Relaxed structures from a DFT study of these cases:
- solid Ga2(tmeda)(Me)6; molecular crystal, 2 formula units per primitive cell
- gaseous Ga2(tmeda)(Me)6; 2 formula units per primitive cell

They can include metastable forms, forms that only their symmetry keeps from distorting, and reference structures, such as a clean host or a free molecule. Many lattices were held, and may come from another functional.

The crystal (GaC6H17N), relaxed in rev-vdW-DF2 with the lattice free:
{"group": "P2_1/c", "cell": {"a": 10.817, "b": 7.346, "c": 12.888, "beta": 121.58}, "sites": [["C", "4e", 0.0363, 0.7435, 0.4636], ["C", "4e", 0.2073, 0.5403, 0.3361], ["C", "4e", 0.2183, 0.5037, 0.8335], ["C", "4e", 0.2872, 0.0698, 0.5406], ["C", "4e", 0.3824, 0.5905, 0.6419], ["C", "4e", 0.462, 0.586, 0.0038], ["Ga", "4e", 0.2229, 0.6741, 0.4776], ["H", "4e", 0.0235, 0.1501, 0.6052], ["H", "4e", 0.035, 0.1232, 0.0636], ["H", "4e", 0.0543, 0.7081, 0.0515], ["H", "4e", 0.1029, 0.5073, 0.8043], ["H", "4e", 0.1381, 0.6108, 0.2487], ["H", "4e", 0.1569, 0.0932, 0.8293], ["H", "4e", 0.1723, 0.0732, 0.5126], ["H", "4e", 0.2366, 0.5981, 0.7768], ["H", "4e", 0.2451, 0.1359, 0.3202], ["H", "4e", 0.3135, 0.5145, 0.3459], ["H", "4e", 0.3202, 0.2088, 0.5327], ["H", "4e", 0.346, 0.0318, 0.1684], ["H", "4e", 0.3523, 0.0256, 0.6362], ["H", "4e", 0.412, 0.6943, 0.7132], ["H", "4e", 0.4665, 0.6957, 0.9475], ["H", "4e", 0.4814, 0.553, 0.6424], ["H", "4e", 0.4835, 0.1353, 0.4016], ["N", "4e", 0.3062, 0.5609, 0.9626]]}

A free molecule (12 C, 2 Ga, 34 H and 2 N atoms), relaxed in rev-vdW-DF2:
50
pbc="F F F"
H 1.744 1.744 1.142
H 3.119 0.786 1.765
H 2.757 0.774 0.018
H 0.17 0.575 2.641
H 0.161 -1.223 2.654
H 1.558 -0.329 3.315
H -1.744 -1.744 -1.142
H -3.119 -0.786 -1.765
H -2.757 -0.774 -0.018
H -0.17 -0.575 -2.641
H -0.161 1.223 -2.654
H -1.558 0.329 -3.315
H -0.038 -1.516 0.309
H 1.096 -0.735 -0.809
H -1.096 0.735 0.809
H 0.038 1.516 -0.309
H 3.121 -1.744 -1.389
H 4.455 -1.002 -0.462
H 4.408 -2.753 -0.72
H 4.624 -2.66 2.916
H 4.27 -0.929 2.968
H 3.188 -2.092 3.784
H 0.656 -3.523 1.963
H 0.902 -3.736 0.206
H 1.924 -4.6 1.366
H -3.121 1.744 1.389
H -4.455 1.002 0.462
H -4.408 2.753 0.72
H -4.624 2.66 -2.916
H -4.27 0.929 -2.968
H -3.188 2.092 -3.784
H -0.656 3.523 -1.963
H -0.902 3.736 -0.206
H -1.924 4.6 -1.366
C 2.311 0.804 1.021
C 0.791 -0.331 2.529
C -2.311 -0.804 -1.021
C -0.791 0.331 -2.529
C 0.495 -0.577 0.101
C -0.495 0.577 -0.101
C 3.781 -1.871 -0.514
C 3.803 -1.924 2.886
C 1.418 -3.639 1.175
C -3.781 1.871 0.514
C -3.803 1.924 -2.886
C -1.418 3.639 -1.175
N 1.46 -0.386 1.214
N -1.46 0.386 -1.214
Ga 2.79 -2.188 1.189
Ga -2.79 2.188 -1.189

A free molecule (12 C, 2 Ga, 34 H and 2 N atoms), relaxed in rev-vdW-DF2:
50
pbc="F F F"
H -0.103 -2.525 -1.654
H 0.752 -3.574 -0.472
H -0.637 -2.602 0.06
H 2.069 -1.463 -2.191
H 3.083 -0.845 -0.844
H 2.817 -2.602 -1.019
H -0.03 2.323 1.785
H -0.783 3.459 0.615
H 0.615 2.482 0.116
H -2.232 1.258 2.135
H -3.191 0.768 0.696
H -2.892 2.499 1.015
H 0.257 -0.095 -1.538
H 1.342 0.554 -0.283
H -1.459 -0.635 0.182
H -0.373 -0.077 1.48
H 3.438 0.295 1.322
H 1.988 0.817 2.223
H 3.311 -0.012 3.059
H 0.609 -2.834 3.78
H -0.251 -1.362 3.294
H -0.44 -2.867 2.359
H 4.08 -3.045 1.023
H 3.47 -3.693 2.557
H 2.695 -4.172 1.043
H 0.588 1.67 -2.889
H 0.331 3.288 -2.186
H -0.424 2.859 -3.726
H -3.412 3.786 -2.516
H -2.748 4.158 -0.921
H -4.099 3.002 -1.081
H -1.853 -0.692 -2.506
H -3.166 0.199 -3.292
H -3.336 -0.285 -1.601
C 0.235 -2.614 -0.604
C 2.355 -1.614 -1.133
C -0.297 2.48 0.723
C -2.46 1.494 1.078
C 0.552 -0.186 -0.477
C -0.652 0.073 0.42
C 2.732 0.011 2.12
C 0.284 -2.243 2.907
C 3.163 -3.321 1.566
C -0.157 2.464 -2.731
C -3.158 3.342 -1.539
C -2.613 0.089 -2.345
N 1.167 -1.522 -0.256
N -1.23 1.433 0.257
Ga 1.915 -1.789 1.84
Ga -1.85 1.868 -1.851
